Relaxed structures: Fm-3m TiN(100) on Fm-3m YP(100)

9 cells of TiN(100) on 5 of YP(100), with [01-1] along [01-3]; the film is strained by −0.2% and −0.2% in the plane and +0.3% along its normal. The learned potential PET-MAD placed the film on the substrate, for up to three pairs of terminations. DFT then relaxed up to 6 Å on each side of the interface, with the rest of the substrate held and the rest of the film rigid, and the same atoms of each slab alone.

The strained slab of Fm-3m TiN(100) alone (54 N and 54 Ti atoms), relaxed in r2SCAN+rVV10:
108
Lattice="4.009 8.018 0 -8.018 4.009 0 0 0 24" pbc="T T F"
N -0.721 0.67 6.693
N -3.394 2.006 6.693
N -6.066 3.343 6.693
N 0.615 3.343 6.693
N -2.057 4.679 6.693
N -4.73 6.015 6.693
N 1.952 6.015 6.693
N -0.721 7.352 6.693
N -3.394 8.688 6.693
Ti -1.389 2.674 6.863
Ti -4.062 4.011 6.863
Ti -6.735 5.347 6.863
Ti -0.053 5.347 6.863
Ti -2.726 6.684 6.863
Ti -5.398 8.02 6.863
Ti 1.283 8.02 6.863
Ti -1.389 9.356 6.863
Ti -4.062 10.693 6.863
N -1.389 2.675 8.83
N -4.062 4.011 8.83
N -6.735 5.347 8.83
N -0.053 5.348 8.83
N -2.725 6.684 8.83
N -5.398 8.02 8.83
N 1.283 8.02 8.83
N -1.389 9.356 8.83
N -4.062 10.693 8.83
Ti -0.722 0.67 8.893
Ti -3.394 2.007 8.893
Ti -6.066 3.342 8.893
Ti 0.615 3.343 8.893
Ti -2.058 4.679 8.893
Ti -4.73 6.016 8.893
Ti 1.952 6.015 8.893
Ti -0.721 7.352 8.893
Ti -3.394 8.688 8.893
Ti -1.389 2.675 10.936
Ti -4.062 4.011 10.936
Ti -6.734 5.347 10.936
Ti -0.052 5.347 10.936
Ti -2.725 6.684 10.936
Ti -5.398 8.02 10.936
Ti 1.284 8.02 10.936
Ti -1.389 9.356 10.936
Ti -4.062 10.693 10.936
N -0.721 0.67 10.982
N -3.393 2.007 10.982
N -6.066 3.343 10.982
N 0.615 3.343 10.982
N -2.057 4.679 10.982
N -4.73 6.016 10.982
N 1.952 6.016 10.982
N -0.721 7.352 10.982
N -3.393 8.688 10.982
N -1.388 2.674 13.045
N -4.061 4.01 13.045
N -6.733 5.346 13.045
N -0.051 5.346 13.045
N -2.724 6.682 13.045
N -5.397 8.019 13.045
N 1.285 8.019 13.045
N -1.388 9.355 13.045
N -4.061 10.691 13.045
Ti -0.722 0.671 13.075
Ti -3.394 2.007 13.075
Ti -6.067 3.344 13.075
Ti 0.615 3.344 13.075
Ti -2.058 4.68 13.075
Ti -4.731 6.016 13.075
Ti 1.951 6.016 13.075
Ti -0.722 7.353 13.075
Ti -3.394 8.689 13.075
N -0.72 0.668 15.176
N -3.392 2.005 15.176
Ti -1.39 2.674 15.156
N -6.065 3.341 15.176
N 0.617 3.341 15.176
Ti -4.062 4.01 15.156
N -2.056 4.678 15.176
Ti -6.735 5.346 15.156
Ti -0.053 5.346 15.156
N -4.729 6.014 15.176
N 1.953 6.014 15.176
Ti -2.726 6.683 15.156
N -0.719 7.35 15.176
Ti -5.399 8.019 15.156
Ti 1.283 8.019 15.156
N -3.392 8.687 15.176
Ti -1.39 9.355 15.156
Ti -4.062 10.692 15.156
Ti -0.72 0.669 17.159
Ti -3.393 2.005 17.159
Ti -6.065 3.342 17.159
Ti 0.617 3.342 17.159
Ti -2.056 4.678 17.159
Ti -4.729 6.014 17.159
Ti 1.953 6.014 17.159
Ti -0.72 7.351 17.159
Ti -3.393 8.687 17.159
N -1.387 2.675 17.343
N -4.06 4.011 17.343
N -6.733 5.348 17.343
N -0.051 5.348 17.343
N -2.724 6.684 17.343
N -5.396 8.02 17.343
N 1.285 8.02 17.343
N -1.387 9.357 17.343
N -4.06 10.693 17.343
